Relaxed crystal structures

MgNb2N3 (P63/mcm), relaxed in r2SCAN:
{"group": "P6_3/mcm", "cell": {"a": 5.229, "c": 10.439}, "sites": [["Mg", "4d", "1/3", "2/3", 0], ["Nb", "2b", 0, 0, 0], ["Nb", "6g", 0.3354, 0, 0.25], ["N", "12k", 0.3295, 0, 0.6202]]}

CaTa2N3 (P63/mcm), relaxed in r2SCAN:
{"group": "P6_3/mcm", "cell": {"a": 5.387, "c": 10.751}, "sites": [["Ca", "4d", "1/3", "2/3", 0], ["Ta", "2b", 0, 0, 0], ["Ta", "6g", 0.3375, 0, 0.25], ["N", "12k", 0.3114, 0, 0.6278]]}

SrTa2N3 (P63/mcm), relaxed in r2SCAN:
{"group": "P6_3/mcm", "cell": {"a": 5.512, "c": 11.058}, "sites": [["Sr", "4d", "1/3", "2/3", 0], ["Ta", "2b", 0, 0, 0], ["Ta", "6g", 0.3341, 0, 0.25], ["N", "12k", 0.3005, 0, 0.6334]]}

CaNb2N3 (P63/mcm), relaxed in r2SCAN:
{"group": "P6_3/mcm", "cell": {"a": 5.41, "c": 10.767}, "sites": [["Ca", "4d", "1/3", "2/3", 0], ["Nb", "2b", 0, 0, 0], ["Nb", "6g", 0.3351, 0, 0.25], ["N", "12k", 0.3129, 0, 0.6282]]}

CdTa2N3 (P63/mcm), relaxed in r2SCAN:
{"group": "P6_3/mcm", "cell": {"a": 5.35, "c": 10.893}, "sites": [["Cd", "4d", "1/3", "2/3", 0], ["Ta", "2b", 0, 0, 0], ["Ta", "6g", 0.3367, 0, 0.25], ["N", "12k", 0.3112, 0, 0.6277]]}
